Relaxed point defects in N5Mg2Li11 (P63/mmc)

Each is one defect in a periodic cell, named by the atoms that it adds and removes. Nearby atoms may have rearranged, and its site needn't be the most stable one. Unless it was free, the lattice is the bulk crystal's, which may come from another functional.

Mg in place of one Li atom (Li417Mg77N190, charge +1), relaxed in r2SCAN:
684
Lattice="-12.3233 -9.1476 0 1.7605 -15.2461 0 -7.0419 0 30.3915" pbc="T T T"
Li -10.563 -20.328 0.57
Li -7.074 -20.308 0.571
Li -8.798 -17.277 0.567
Li -5.272 -17.282 0.57
Li -1.766 -17.282 0.569
Li -10.564 -14.234 0.567
Li -7.045 -14.226 0.567
Li -3.52 -14.23 0.57
Li 0 -14.229 0.566
Li -8.804 -11.17 0.569
Li -5.284 -11.218 0.572
Li -1.761 -11.173 0.569
Li -7.17 -8.204 0.623
Li -3.393 -8.206 0.622
Li -10.557 -8.134 0.57
Li -0.008 -8.137 0.57
Li -1.727 -5.065 0.572
Li -5.281 -4.935 0.623
Li 0 -2.032 0.569
N -10.563 -22.364 1.497
N -8.793 -19.315 1.493
N -5.27 -19.301 1.495
N -10.56 -16.265 1.498
N -7.042 -16.258 1.498
N -0.004 -16.26 1.497
N -3.523 -16.248 1.503
N -8.807 -13.214 1.498
N -5.284 -13.203 1.493
N -1.758 -13.211 1.497
N -10.575 -10.172 1.503
N -7.058 -10.158 1.495
N -3.507 -10.158 1.495
N 0.013 -10.169 1.503
N -8.806 -7.129 1.495
N -5.282 -7.114 1.464
N -1.758 -7.13 1.495
N -3.533 -4.056 1.495
N -0.009 -4.072 1.493
Mg -8.808 -21.35 2.07
Mg -10.554 -18.296 2.063
Mg -7.038 -18.287 2.07
Mg -3.52 -18.254 2.116
Mg -8.803 -15.245 2.066
Mg -5.286 -15.237 2.062
Mg -1.759 -15.242 2.065
Mg -10.569 -12.204 2.063
Mg -7.052 -12.197 2.071
Mg -3.514 -12.197 2.07
Mg 0.002 -12.199 2.064
Mg -8.839 -9.167 2.116
Mg -5.282 -9.161 2.054
Mg -1.725 -9.168 2.116
Mg -12.328 -9.148 2.065
Mg -7.055 -6.09 2.055
Mg -3.509 -6.092 2.054
Mg 0.005 -6.106 2.07
Mg -1.764 -3.042 2.07
Li -10.566 -22.364 3.483
Li -8.797 -19.313 3.479
Li -5.285 -19.312 3.481
Li -10.557 -16.267 3.482
Li -7.042 -16.254 3.482
Li -3.523 -16.215 3.492
Li -12.328 -13.217 3.479
Li -8.811 -13.216 3.482
Li -5.283 -13.208 3.479
Li -1.757 -13.213 3.483
Li -10.603 -10.189 3.493
Li -7.039 -10.165 3.481
Li -3.526 -10.166 3.48
Li 0.041 -10.186 3.493
Li -8.803 -7.11 3.481
Li -5.283 -7.114 3.462
Li -1.761 -7.111 3.481
Li -3.517 -4.068 3.481
Li -1.763 -1.013 3.483
N -8.795 -21.351 4.436
Li -10.548 -20.337 4.425
Li -7.04 -20.329 4.413
N -10.555 -18.302 4.44
N -7.036 -18.295 4.435
N -3.523 -18.289 4.432
Li -12.317 -17.285 4.41
Li -8.797 -17.28 4.413
Li -5.28 -17.269 4.41
N -12.327 -15.251 4.435
N -8.803 -15.246 4.44
N -5.281 -15.235 4.44
N -1.764 -15.238 4.443
Li -10.567 -14.234 4.413
Li -7.044 -14.224 4.412
Li -3.522 -14.212 4.425
Li -0.001 -14.229 4.416
N -10.573 -12.201 4.44
N -7.045 -12.191 4.435
N -3.52 -12.186 4.436
N 0.007 -12.198 4.443
Li -12.339 -11.189 4.425
Li -8.812 -11.183 4.41
Li -5.283 -11.178 4.413
Li -1.752 -11.18 4.411
N -12.329 -9.154 4.443
N -8.808 -9.152 4.432
N -5.283 -9.141 4.412
N -1.755 -9.15 4.432
Li -10.568 -8.139 4.41
Li -7.045 -8.132 4.406
Li -3.519 -8.132 4.406
N -7.038 -6.101 4.412
N -3.527 -6.101 4.412
Li -5.282 -5.078 4.406
Li -1.763 -5.084 4.414
N -1.771 -3.053 4.436
Li -3.526 -2.025 4.41
Li -10.565 -22.367 5.572
Li -12.319 -19.314 5.574
Li -8.799 -19.308 5.569
Li -5.282 -19.3 5.565
Li -10.559 -16.265 5.569
Li -7.043 -16.257 5.569
Li -3.521 -16.257 5.574
Li -12.322 -13.218 5.569
Li -8.807 -13.216 5.569
Li -5.287 -13.212 5.569
Li -1.754 -13.212 5.571
Li -10.568 -10.167 5.574
Li -7.052 -10.171 5.565
Li -3.513 -10.171 5.564
Li -8.813 -7.119 5.565
Li -5.282 -7.115 5.551
Li -1.75 -7.12 5.565
Li -3.519 -4.055 5.565
Li -1.765 -1.012 5.571
Li -12.32 -21.346 6.516
Li -8.804 -21.344 6.511
Li -10.559 -18.296 6.514
Li -7.041 -18.291 6.511
Li -12.321 -15.249 6.511
Li -8.803 -15.246 6.514
Li -5.284 -15.242 6.514
Li -1.761 -15.242 6.516
Li -10.566 -12.201 6.514
Li -7.047 -12.198 6.511
Li -3.521 -12.198 6.511
Li -12.327 -9.15 6.516
Li -8.806 -9.149 6.51
Li -5.282 -9.147 6.499
Li -1.758 -9.15 6.51
Li -7.041 -6.099 6.5
Li -3.522 -6.099 6.499
Li -5.282 -3.046 6.51
Li -1.76 -3.049 6.511
Li -12.324 -23.377 7.605
N -10.563 -22.36 7.596
Li -10.563 -20.328 7.603
Li -7.043 -20.327 7.596
N -12.324 -19.312 7.596
N -8.802 -19.311 7.593
Li -12.323 -17.28 7.601
Li -8.803 -17.278 7.602
Li -5.282 -17.278 7.601
N -10.563 -16.263 7.594
N -7.043 -16.262 7.594
N -3.521 -16.263 7.596
Li -10.563 -14.231 7.602
Li -7.043 -14.23 7.602
Li -3.522 -14.23 7.603
N -12.324 -13.214 7.593
N -8.804 -13.213 7.594
N -5.283 -13.213 7.593
N -1.761 -13.214 7.595
Li -12.323 -11.181 7.603
Li -8.804 -11.181 7.601
Li -5.283 -11.181 7.596
Li -1.761 -11.182 7.601
N -10.563 -10.164 7.596
N -7.043 -10.164 7.588
N -3.522 -10.164 7.587
Li -10.564 -8.131 7.602
Li -7.043 -8.131 7.594
Li -3.522 -8.132 7.594
N -8.803 -7.115 7.588
N -5.282 -7.115 7.579
N -1.761 -7.116 7.587
Li -5.282 -5.082 7.594
Li -1.76 -5.083 7.597
N -7.042 -4.065 7.588
N -3.521 -4.066 7.588
Li -3.521 -2.032 7.601
N -1.76 -1.016 7.596
Li -12.324 -21.344 8.692
Li -8.803 -21.344 8.689
Li -10.564 -18.295 8.691
Li -7.044 -18.295 8.689
Li -12.323 -15.246 8.689
Li -8.804 -15.246 8.691
Li -5.282 -15.247 8.691
Li -1.762 -15.247 8.692
Li -10.563 -12.197 8.691
Li -7.042 -12.198 8.689
Li -3.523 -12.197 8.689
Li -12.324 -9.148 8.693
Li -8.803 -9.148 8.688
Li -5.283 -9.149 8.681
Li -1.761 -9.148 8.688
Li -7.044 -6.097 8.681
Li -3.52 -6.098 8.681
Li -5.282 -3.049 8.688
Li -1.76 -3.05 8.689
Li -10.563 -22.36 9.632
Li -12.325 -19.311 9.632
Li -8.803 -19.312 9.631
Li -10.564 -16.262 9.631
Li -7.043 -16.263 9.631
Li -3.522 -16.264 9.632
Li -12.324 -13.214 9.631
Li -8.803 -13.213 9.631
Li -5.282 -13.213 9.631
Li -1.763 -13.213 9.632
Li -14.085 -10.165 9.632
Li -10.563 -10.164 9.632
Li -7.041 -10.163 9.628
Li -3.524 -10.163 9.627
Li -8.802 -7.114 9.628
Li -5.282 -7.115 9.623
Li -1.762 -7.115 9.627
Li -7.043 -4.067 9.628
Li -3.521 -4.067 9.628
N -7.042 -18.295 10.749
N -12.324 -15.246 10.749
N -14.084 -12.197 10.749
N -7.042 -12.196 10.749
N -3.521 -12.197 10.749
N -8.802 -9.147 10.748
N -5.282 -9.147 10.744
N -1.761 -9.148 10.748
N -10.563 -6.098 10.749
N -7.042 -6.098 10.744
N -3.521 -6.098 10.744
N -5.282 -3.049 10.748
Li -12.324 -23.377 10.788
N -12.323 -21.345 10.751
Li -10.563 -20.328 10.788
N -10.563 -18.295 10.751
Li -12.324 -17.279 10.787
Li -8.803 -17.279 10.788
Li -5.282 -17.279 10.787
N -8.803 -15.246 10.75
N -5.282 -15.246 10.75
N -1.761 -15.246 10.751
Li -14.084 -14.23 10.785
Li -10.563 -14.229 10.788
Li -7.042 -14.229 10.787
Li -3.522 -14.23 10.788
N -10.562 -12.197 10.75
Li -12.323 -11.18 10.788
Li -8.802 -11.18 10.787
Li -5.282 -11.18 10.786
Li -1.761 -11.18 10.787
N -12.323 -9.147 10.752
Li -10.563 -8.13 10.787
Li -7.042 -8.131 10.784
Li -3.522 -8.131 10.784
Li -8.802 -5.082 10.787
Li -5.282 -5.082 10.784
Li -3.521 -2.033 10.787
Li -10.562 -22.361 11.718
Li -12.323 -19.312 11.718
Li -8.802 -19.311 11.717
Li -14.084 -16.262 11.715
Li -10.563 -16.262 11.717
Li -7.042 -16.262 11.717
Li -3.521 -16.262 11.717
Li -12.323 -13.213 11.717
Li -8.802 -13.213 11.717
Li -5.281 -13.213 11.717
Li -1.761 -13.213 11.718
Li -14.084 -10.164 11.717
Li -10.563 -10.163 11.718
Li -7.043 -10.163 11.715
Li -3.52 -10.163 11.715
Li -8.802 -7.115 11.715
Li -5.281 -7.114 11.713
Li -7.041 -4.065 11.715
Li -3.521 -4.066 11.715
Mg -12.323 -21.345 13.135
Mg -14.084 -18.295 13.134
Mg -10.562 -18.295 13.136
Mg -7.042 -18.295 13.135
Mg -12.324 -15.246 13.136
Mg -8.803 -15.246 13.136
Mg -5.281 -15.246 13.136
Mg -1.761 -15.245 13.136
Mg -14.084 -12.197 13.135
Mg -10.562 -12.196 13.135
Mg -7.042 -12.196 13.135
Mg -3.521 -12.196 13.135
Mg -12.324 -9.148 13.136
Mg -8.802 -9.147 13.136
Mg -5.282 -9.147 13.134
Mg -10.562 -6.098 13.136
Mg -7.042 -6.098 13.135
Mg -3.521 -6.099 13.135
Mg -5.281 -3.049 13.134
N -12.323 -19.311 13.699
N -8.802 -19.311 13.699
N -14.084 -16.262 13.697
N -10.563 -16.262 13.698
N -7.042 -16.262 13.699
N -3.521 -16.262 13.698
N -12.323 -13.213 13.698
N -8.802 -13.213 13.699
N -5.281 -13.213 13.699
N -1.761 -13.212 13.699
N -14.084 -10.164 13.699
N -10.563 -10.163 13.699
N -7.042 -10.163 13.698
N -3.521 -10.163 13.697
N -12.323 -7.115 13.699
N -8.802 -7.114 13.698
N -5.282 -7.115 13.696
N -7.041 -4.065 13.697
N -3.521 -4.066 13.697
Li -14.083 -20.328 14.63
Li -10.563 -20.328 14.631
Li -12.323 -17.279 14.63
Li -8.802 -17.279 14.63
Li -5.28 -17.279 14.63
Li -14.084 -14.229 14.63
Li -10.563 -14.229 14.63
Li -7.042 -14.229 14.63
Li -3.521 -14.228 14.63
Li -12.323 -11.181 14.63
Li -8.802 -11.18 14.63
Li -5.281 -11.179 14.63
Li -14.084 -8.131 14.631
Li -10.563 -8.131 14.631
Li -7.041 -8.131 14.63
Li -3.52 -8.131 14.629
Li -8.802 -5.081 14.63
Li -5.281 -5.081 14.629
Li -3.52 -2.032 14.63
Li -14.084 -22.36 15.754
Li -12.323 -19.311 15.754
Li -8.802 -19.312 15.754
Li -14.084 -16.261 15.753
Li -10.563 -16.262 15.754
Li -7.041 -16.261 15.754
Li -3.52 -16.261 15.753
Li -12.323 -13.213 15.754
Li -8.802 -13.213 15.754
Li -5.281 -13.212 15.754
Li -14.083 -10.164 15.754
Li -10.563 -10.163 15.754
Li -7.042 -10.163 15.753
Li -3.52 -10.163 15.753
Li -12.324 -7.114 15.754
Li -8.802 -7.114 15.753
Li -5.281 -7.113 15.753
Li -7.041 -4.065 15.753
Li -3.521 -4.065 15.753
N -14.083 -20.327 16.688
N -10.563 -20.328 16.69
N -12.322 -17.278 16.688
N -8.802 -17.279 16.689
N -5.281 -17.278 16.688
N -14.083 -14.229 16.688
N -10.562 -14.229 16.688
N -7.041 -14.229 16.688
N -3.52 -14.229 16.689
N -15.844 -11.18 16.688
N -12.323 -11.179 16.688
N -8.802 -11.179 16.689
N -5.281 -11.18 16.688
N -14.083 -8.131 16.69
N -10.562 -8.131 16.69
N -7.042 -8.13 16.688
N -3.52 -8.13 16.687
N -8.802 -5.082 16.688
N -5.281 -5.081 16.687
Mg -14.083 -18.294 17.249
Mg -10.562 -18.296 17.249
Mg -7.042 -18.295 17.249
Mg -12.322 -15.245 17.25
Mg -8.802 -15.246 17.248
Mg -5.28 -15.245 17.249
Mg -14.083 -12.196 17.249
Mg -10.562 -12.196 17.249
Mg -7.042 -12.196 17.249
Mg -3.52 -12.196 17.249
Mg -15.843 -9.147 17.249
Mg -12.323 -9.146 17.249
Mg -8.802 -9.147 17.249
Mg -5.281 -9.147 17.248
Mg -10.563 -6.098 17.25
Mg -7.042 -6.098 17.249
Mg -3.521 -6.097 17.249
Mg -5.281 -3.048 17.249
Mg -12.323 -21.344 17.25
Li -14.084 -20.326 18.669
Li -10.563 -20.328 18.672
Li -12.323 -17.279 18.67
Li -8.802 -17.279 18.67
Li -14.084 -14.229 18.668
Li -10.562 -14.229 18.669
Li -7.042 -14.23 18.669
Li -3.52 -14.228 18.67
Li -15.843 -11.18 18.67
Li -12.323 -11.179 18.669
Li -8.803 -11.18 18.67
Li -5.281 -11.179 18.669
Li -14.083 -8.13 18.673
Li -10.563 -8.131 18.673
Li -7.042 -8.13 18.67
Li -3.521 -8.13 18.668
Li -8.802 -5.082 18.67
Li -5.281 -5.081 18.668
Li -7.042 -2.032 18.669
Li -14.083 -22.36 19.602
N -12.322 -21.344 19.644
Li -12.322 -19.311 19.602
Li -8.802 -19.311 19.601
N -14.083 -18.294 19.639
N -10.562 -18.295 19.644
N -7.042 -18.294 19.64
Li -14.082 -16.262 19.598
Li -10.562 -16.262 19.599
Li -7.041 -16.262 19.6
N -15.843 -15.245 19.637
N -12.322 -15.245 19.639
N -8.801 -15.245 19.64
N -5.281 -15.245 19.64
Li -15.844 -13.212 19.599
Li -12.322 -13.212 19.599
Li -8.801 -13.212 19.599
Li -5.281 -13.212 19.599
N -14.083 -12.195 19.639
N -10.562 -12.196 19.64
N -7.041 -12.196 19.64
N -3.52 -12.196 19.64
Li -14.083 -10.163 19.602
Li -10.562 -10.163 19.602
Li -7.041 -10.163 19.6
Li -3.52 -10.163 19.599
N -15.843 -9.146 19.644
N -12.322 -9.147 19.645
N -8.802 -9.147 19.644
N -5.28 -9.146 19.639
Li -12.322 -7.114 19.605
Li -8.802 -7.114 19.602
Li -5.281 -7.114 19.599
N -10.562 -6.098 19.645
N -7.042 -6.097 19.639
Li -7.042 -4.064 19.599
N -5.281 -3.048 19.639
Li -5.281 -1.015 19.6
Li -14.082 -20.327 20.756
Li -10.561 -20.327 20.762
Li -15.843 -17.278 20.754
Li -12.32 -17.277 20.757
Li -8.802 -17.278 20.758
Li -14.081 -14.228 20.754
Li -10.561 -14.228 20.755
Li -7.04 -14.229 20.756
Li -3.519 -14.229 20.758
Li -15.843 -11.178 20.758
Li -12.322 -11.178 20.756
Li -8.8 -11.179 20.758
Li -5.28 -11.179 20.755
Li -14.083 -8.13 20.763
Li -10.561 -8.131 20.763
Li -7.041 -8.131 20.757
Li -8.802 -5.081 20.756
Li -5.281 -5.08 20.754
Li -7.041 -2.032 20.755
Li -15.843 -21.343 21.697
Li -12.325 -21.341 21.703
Li -14.082 -18.294 21.696
Li -10.561 -18.292 21.703
Li -15.843 -15.244 21.692
Li -12.32 -15.244 21.697
Li -8.802 -15.244 21.697
Li -5.28 -15.246 21.697
Li -14.082 -12.196 21.696
Li -10.562 -12.195 21.697
Li -7.039 -12.195 21.697
Li -15.845 -9.147 21.704
Li -12.322 -9.149 21.704
Li -8.799 -9.148 21.704
Li -5.28 -9.148 21.696
Li -10.558 -6.096 21.704
Li -7.042 -6.097 21.696
Li -8.801 -3.048 21.697
Li -5.282 -3.047 21.696
N -15.845 -23.376 22.8
Li -14.086 -22.359 22.792
N -14.082 -20.327 22.795
N -10.561 -20.327 22.808
Li -15.844 -19.309 22.784
Li -12.322 -19.307 22.791
N -15.842 -17.277 22.792
N -12.321 -17.276 22.799
N -8.8 -17.276 22.8
Li -14.082 -16.259 22.782
Li -10.56 -16.259 22.788
Li -7.04 -16.259 22.783
N -14.084 -14.228 22.793
N -10.561 -14.228 22.794
N -7.041 -14.228 22.796
Li -15.845 -13.212 22.782
Li -12.322 -13.213 22.785
Li -8.8 -13.214 22.783
Li -5.282 -13.212 22.783
N -15.845 -11.179 22.799
N -12.323 -11.179 22.796
N -8.8 -11.181 22.8
N -5.28 -11.18 22.795
Li -14.085 -10.164 22.791
Li -10.56 -10.166 22.792
Li -7.039 -10.165 22.788
N -14.083 -8.129 22.808
N -10.562 -8.131 22.808
N -7.04 -8.132 22.799
Li -12.322 -7.113 22.791
Li -8.798 -7.115 22.791
Li -5.279 -7.115 22.781
N -8.802 -5.082 22.795
N -5.28 -5.082 22.793
Li -10.56 -4.061 22.792
Li -7.04 -4.064 22.784
N -7.042 -2.031 22.794
Li -5.283 -1.015 22.788
Li -15.857 -21.34 23.874
Li -12.324 -21.342 23.883
Li -14.09 -18.285 23.873
Li -10.56 -18.286 23.885
Li -15.843 -15.245 23.866
Li -12.322 -15.247 23.874
Li -8.793 -15.247 23.874
Li -5.283 -15.237 23.874
Li -14.087 -12.206 23.873
Li -10.557 -12.21 23.874
Li -7.046 -12.202 23.874
Li -8.796 -9.152 23.885
Li -15.851 -9.148 23.885
Li -12.323 -9.149 23.883
Li -5.282 -9.146 23.874
Li -10.559 -6.097 23.883
Li -7.03 -6.096 23.873
Li -8.791 -3.038 23.874
Li -5.279 -3.047 23.874
Li -15.86 -23.367 24.824
Li -14.099 -20.317 24.81
Li -15.847 -17.261 24.818
Li -12.333 -17.268 24.823
Li -8.785 -17.268 24.824
Li -14.095 -14.241 24.818
Li -10.548 -14.244 24.82
Li -7.041 -14.228 24.825
Li -15.847 -11.193 24.823
Li -12.323 -11.198 24.81
Li -8.801 -11.198 24.824
Li -5.301 -11.183 24.82
Li -14.096 -8.136 24.824
Li -10.55 -8.138 24.824
Li -7.027 -8.126 24.823
Li -12.321 -5.066 24.824
Li -8.785 -5.072 24.81
Li -5.264 -5.085 24.818
Li -7.034 -2.012 24.82
N -15.853 -21.33 25.95
Li -15.879 -19.293 25.95
N -14.1 -18.299 25.949
N -15.843 -15.245 25.946
Li -12.32 -13.253 25.949
N -14.07 -12.209 25.949
N -7.036 -6.08 25.949
Li -7.007 -4.042 25.949
Li -14.092 -22.345 25.971
Li -12.339 -19.313 25.97
N -10.56 -18.32 25.972
Li -14.086 -16.272 25.983
Li -10.559 -16.279 25.981
Li -7.034 -16.261 25.987
N -12.32 -15.27 25.951
N -8.8 -15.256 25.953
N -5.271 -15.239 25.953
Li -15.833 -13.211 25.982
Li -8.804 -13.219 25.986
Li -5.285 -13.206 25.986
N -17.583 -12.182 25.951
N -10.568 -12.212 25.95
N -7.051 -12.191 25.952
Li -17.589 -10.153 25.982
Li -14.072 -10.177 25.97
Li -10.57 -10.179 25.971
Li -7.057 -10.156 25.981
N -12.322 -9.153 25.971
N -15.822 -9.133 25.972
N -8.824 -9.135 25.972
N -5.303 -9.136 25.95
Li -12.322 -7.114 25.981
Li -8.795 -7.098 25.97
Li -5.287 -7.106 25.982
N -14.088 -6.095 25.971
N -10.557 -6.094 25.971
Li -10.544 -4.065 25.971
N -8.784 -3.046 25.95
Li -15.832 -23.373 26.917
Li -14.166 -20.28 26.887
Li -15.859 -17.274 26.911
Li -12.314 -17.295 26.915
Li -8.804 -17.29 26.917
Li -17.592 -14.217 26.911
Li -14.078 -14.245 26.911
Li -10.562 -14.25 26.912
Li -7.041 -14.229 26.917
Li -12.321 -11.277 26.888
Li -15.832 -11.166 26.915
Li -8.809 -11.172 26.917
Li -5.298 -11.17 26.912
Li -14.085 -8.132 26.903
Li -10.56 -8.132 26.903
Li -7.059 -8.129 26.915
Li -12.322 -5.079 26.903
Li -8.718 -5.032 26.888
Li -7.023 -2.022 26.912
Mg -12.323 -9.234 28.227
Mg -14.158 -6.055 28.227
Mg -10.487 -6.054 28.227
Mg -15.864 -21.337 28.327
Mg -17.62 -18.289 28.329
Mg -14.097 -18.282 28.328
Mg -10.559 -18.311 28.346
Mg -12.319 -15.262 28.329
Mg -8.799 -15.256 28.334
Mg -15.843 -15.246 28.335
Mg -5.273 -15.238 28.333
Mg -17.591 -12.185 28.33
Mg -14.086 -12.216 28.328
Mg -10.557 -12.219 28.327
Mg -7.051 -12.193 28.333
Mg -15.831 -9.138 28.345
Mg -8.816 -9.141 28.346
Mg -7.022 -6.091 28.328
Mg -8.785 -3.034 28.328
N -17.618 -20.322 28.899
N -14.105 -20.315 28.889
N -15.856 -17.276 28.898
N -12.32 -17.3 28.901
N -8.8 -17.296 28.9
N -17.595 -14.219 28.898
N -14.078 -14.242 28.898
N -10.559 -14.244 28.899
N -7.041 -14.229 28.899
N -15.826 -11.168 28.9
N -12.321 -11.206 28.889
N -8.817 -11.172 28.901
N -17.589 -8.121 28.901
N -14.026 -8.098 28.909
N -10.62 -8.098 28.91
N -7.06 -8.121 28.901
N -12.322 -5.148 28.91
N -8.78 -5.068 28.889
N -7.029 -2.022 28.899
Li -17.61 -22.356 29.84
Li -15.86 -19.301 29.822
Li -12.365 -19.318 29.833
Li -17.601 -16.263 29.841
Li -14.083 -16.258 29.841
Li -10.56 -16.263 29.836
Li -7.036 -16.259 29.84
Li -15.847 -13.215 29.841
Li -12.323 -13.232 29.823
Li -8.802 -13.219 29.84
Li -17.605 -10.161 29.836
Li -14.057 -10.196 29.833
Li -10.592 -10.199 29.833
Li -7.043 -10.165 29.836
Li -15.86 -7.072 29.833
Mg -12.323 -7.115 29.796
Li -8.787 -7.075 29.833
Li -10.517 -4.072 29.834
Li -7.025 -4.056 29.823
